Relaxed structures: Fm-3m Ag(100) on Cmc21 Y3GaO6(110)

9 cells of Ag(100) on 2 of Y3GaO6(110), with [011] along [1-12]; the film is strained by +5.0% and −3.0% in the plane and −0.7% along its normal. The learned potential PET-MAD placed the film on the substrate, for up to three pairs of terminations. DFT then relaxed up to 6 Å on each side of the interface, with the rest of the substrate held and the rest of the film rigid, and the same atoms of each slab alone.

The interface (Ag54Ga12O72Y36), relaxed in r2SCAN+rVV10:
174
Lattice="5.3959 7.0733 0 -5.3959 7.0733 0 0 0 46.08" pbc="T T F"
O -3.883 6.768 7.034
O 1.513 6.768 7.034
O 1.373 2.819 7.277
Y -3.14 4.748 7.315
Y 2.256 4.748 7.315
O 1.373 9.892 7.277
Ga -3.191 8.328 7.766
Ga 2.205 8.328 7.766
O -1.404 8.451 8.096
O 3.992 8.451 8.096
O -1.466 4.736 8.579
O -1.466 11.809 8.579
Y -0.22 6.663 8.691
Y -0.22 13.736 8.691
O 1.176 4.93 9.138
O 1.176 12.003 9.138
Y -0.043 3.001 9.224
Y -0.043 10.075 9.224
O -4.128 8.162 9.455
O 1.268 8.162 9.455
O -1.402 6.801 10.588
O 3.993 6.801 10.588
Y -2.706 4.803 10.752
Y 2.69 4.803 10.752
O -1.479 2.923 10.961
O -1.479 9.997 10.961
O 1.214 3.186 11.261
O 1.214 10.259 11.261
Y -2.96 8.413 11.362
Y 2.436 8.413 11.362
O -4 6.394 11.977
O 1.395 6.394 11.977
Ga -0.419 6.576 12.138
Ga 4.977 6.576 12.138
O -1.387 5.096 12.742
O -1.387 12.169 12.742
Y -0.25 3.146 12.866
Y -0.25 10.22 12.866
O -1.195 7.91 13.202
O 4.201 7.91 13.202
O -3.893 8.586 13.741
O 1.503 8.586 13.741
Y -2.948 6.276 14.077
Y 2.447 6.276 14.077
O 1.31 4.327 14.201
O 1.31 11.4 14.201
Ga -3.117 9.92 14.805
Ga 2.279 9.92 14.805
O -1.296 3.04 14.959
O -1.296 10.113 14.959
Y -0.25 1.023 15.529
Y -0.25 8.097 15.529
O -1.478 6.235 15.697
O 3.918 6.235 15.697
O -4.176 6.527 15.929
O 1.22 6.527 15.929
Y 0 4.613 16.213
Y 0 11.686 16.213
O 1.31 2.587 16.383
O 1.31 9.661 16.383
O -1.387 8.41 17.456
O 4.008 8.41 17.456
Y -2.698 6.385 17.626
Y 2.698 6.385 17.626
O -1.478 4.471 17.91
O -1.478 11.544 17.91
O 1.22 4.762 18.142
O 1.22 11.836 18.142
Y -2.948 9.974 18.31
Y 2.447 9.974 18.31
O -3.994 7.958 18.88
O 1.402 7.958 18.88
Ga -0.419 1.077 19.034
Ga -0.419 8.151 19.034
O -1.387 6.67 19.638
O 4.008 6.67 19.638
Y -0.25 4.721 19.762
Y -0.25 11.794 19.762
O -1.195 2.412 20.098
O -1.195 9.485 20.098
O 1.503 3.087 20.637
O 1.503 10.16 20.637
Y -2.948 7.851 20.973
Y 2.447 7.851 20.973
O -4.085 5.902 21.097
O 1.31 5.902 21.097
Ga -3.114 4.424 21.678
Ga 2.282 4.424 21.678
O -1.3 4.609 21.86
O -1.3 11.684 21.856
Y -0.254 2.587 22.449
Y -0.252 9.659 22.438
O -1.48 7.818 22.577
O 3.915 7.817 22.582
O -4.176 8.081 22.857
O 1.224 8.082 22.864
Y -0.001 6.195 23.092
Y -0.004 13.266 23.092
O 1.315 4.181 23.247
O 1.312 11.251 23.245
O -1.398 2.849 24.372
O -1.396 9.929 24.355
Y -2.733 7.998 24.581
Y 2.673 7.991 24.59
O -1.521 6.085 24.71
O 3.879 6.077 24.719
Y -2.9 4.371 25.132
Y 2.497 4.369 25.137
O -4.172 6.272 25.165
O 1.222 6.273 25.168
O 1.351 2.546 25.751
O 1.368 9.596 25.764
Ga -0.439 2.669 26.022
Ga -0.428 9.728 25.992
Y -0.377 6.283 26.541
O -1.337 8.221 26.545
O 4.106 8.206 26.572
Y -0.365 13.329 26.551
O -1.157 4.225 26.757
O -1.12 11.27 26.765
Ag 0.985 3.221 28.934
Ag -2.063 8.621 28.867
Ag 2.036 9.441 28.901
Ag -1.549 4.67 29.038
Ag 2.649 5.596 29.025
Ag 4.509 8.02 29.02
Ag -0.294 11.072 28.991
Ag -3.867 6.34 29.057
Ag 0.369 7.145 29.251
Ag -2.379 10.631 30.945
Ag -1.187 2.801 31.042
Ag 0.593 5.077 31.028
Ag -1.796 6.723 31.002
Ag 2.463 7.583 31.037
Ag -4.161 8.355 30.959
Ag -0.009 9.158 31.027
Ag 1.793 11.399 30.98
Ag -0.595 13.037 30.971
Ag 2.705 5.546 33.02
Ag -3.883 6.348 33.017
Ag 0.319 7.128 33.022
Ag -2.087 8.694 33.043
Ag -0.295 11.087 33.049
Ag 0.921 3.186 33.068
Ag -1.496 4.774 33.052
Ag 4.524 7.902 33.054
Ag 2.106 9.493 33.076
Ag -1.186 2.806 35.065
Ag 0.613 5.164 35.065
Ag -1.785 6.735 35.065
Ag 2.411 7.521 35.065
Ag -4.184 8.307 35.065
Ag 0.013 9.093 35.065
Ag -2.385 10.665 35.065
Ag 1.812 11.451 35.065
Ag -0.586 13.023 35.065
Ag 0.918 3.197 37.097
Ag -1.48 4.769 37.097
Ag 2.717 5.555 37.097
Ag -3.878 6.341 37.097
Ag 0.318 7.127 37.097
Ag 4.515 7.913 37.097
Ag -2.08 8.699 37.097
Ag 2.117 9.485 37.097
Ag -0.281 11.056 37.097
Ag -1.18 2.805 39.086
Ag 0.618 5.162 39.086
Ag -1.78 6.734 39.086
Ag 2.417 7.52 39.086
Ag -4.178 8.306 39.086
Ag 0.019 9.092 39.086
Ag -2.38 10.664 39.086
Ag 1.817 11.45 39.086
Ag -0.581 13.022 39.086

The strained slab of Fm-3m Ag(100) alone (Ag54), relaxed in r2SCAN+rVV10:
54
Lattice="5.3959 7.0733 0 -5.3959 7.0733 0 0 0 24" pbc="T T F"
Ag 0.914 3.197 6.986
Ag -1.484 4.769 6.986
Ag 2.712 5.554 6.986
Ag -3.882 6.34 6.986
Ag 0.314 7.126 6.986
Ag 4.511 7.912 6.986
Ag -2.084 8.698 6.986
Ag 2.113 9.484 6.986
Ag -0.285 11.056 6.986
Ag -1.185 2.803 8.958
Ag 0.614 5.161 8.958
Ag -1.784 6.733 8.958
Ag 2.413 7.519 8.958
Ag -4.182 8.305 8.958
Ag 0.014 9.091 8.958
Ag -2.384 10.663 8.958
Ag 1.813 11.449 8.958
Ag -0.585 13.02 8.958
Ag 0.914 3.196 10.998
Ag -1.484 4.768 10.998
Ag 2.713 5.554 10.998
Ag -3.882 6.34 10.998
Ag 0.315 7.125 10.998
Ag 4.512 7.911 10.998
Ag -2.083 8.697 10.998
Ag 2.113 9.483 10.998
Ag -0.285 11.055 10.998
Ag -1.184 2.802 13.013
Ag 0.615 5.16 13.013
Ag -1.783 6.732 13.013
Ag 2.414 7.518 13.013
Ag -4.181 8.304 13.013
Ag 0.015 9.09 13.013
Ag -2.383 10.662 13.013
Ag 1.814 11.447 13.013
Ag -0.584 13.019 13.013
Ag 0.92 3.194 15.045
Ag -1.478 4.765 15.045
Ag 2.719 5.551 15.045
Ag -3.876 6.337 15.045
Ag 0.321 7.123 15.045
Ag 4.518 7.909 15.045
Ag -2.077 8.695 15.045
Ag 2.119 9.481 15.045
Ag -0.279 11.053 15.045
Ag -1.178 2.801 17.034
Ag 0.62 5.159 17.034
Ag -1.778 6.731 17.034
Ag 2.419 7.517 17.034
Ag -4.176 8.303 17.034
Ag 0.021 9.088 17.034
Ag -2.377 10.66 17.034
Ag 1.82 11.446 17.034
Ag -0.579 13.018 17.034
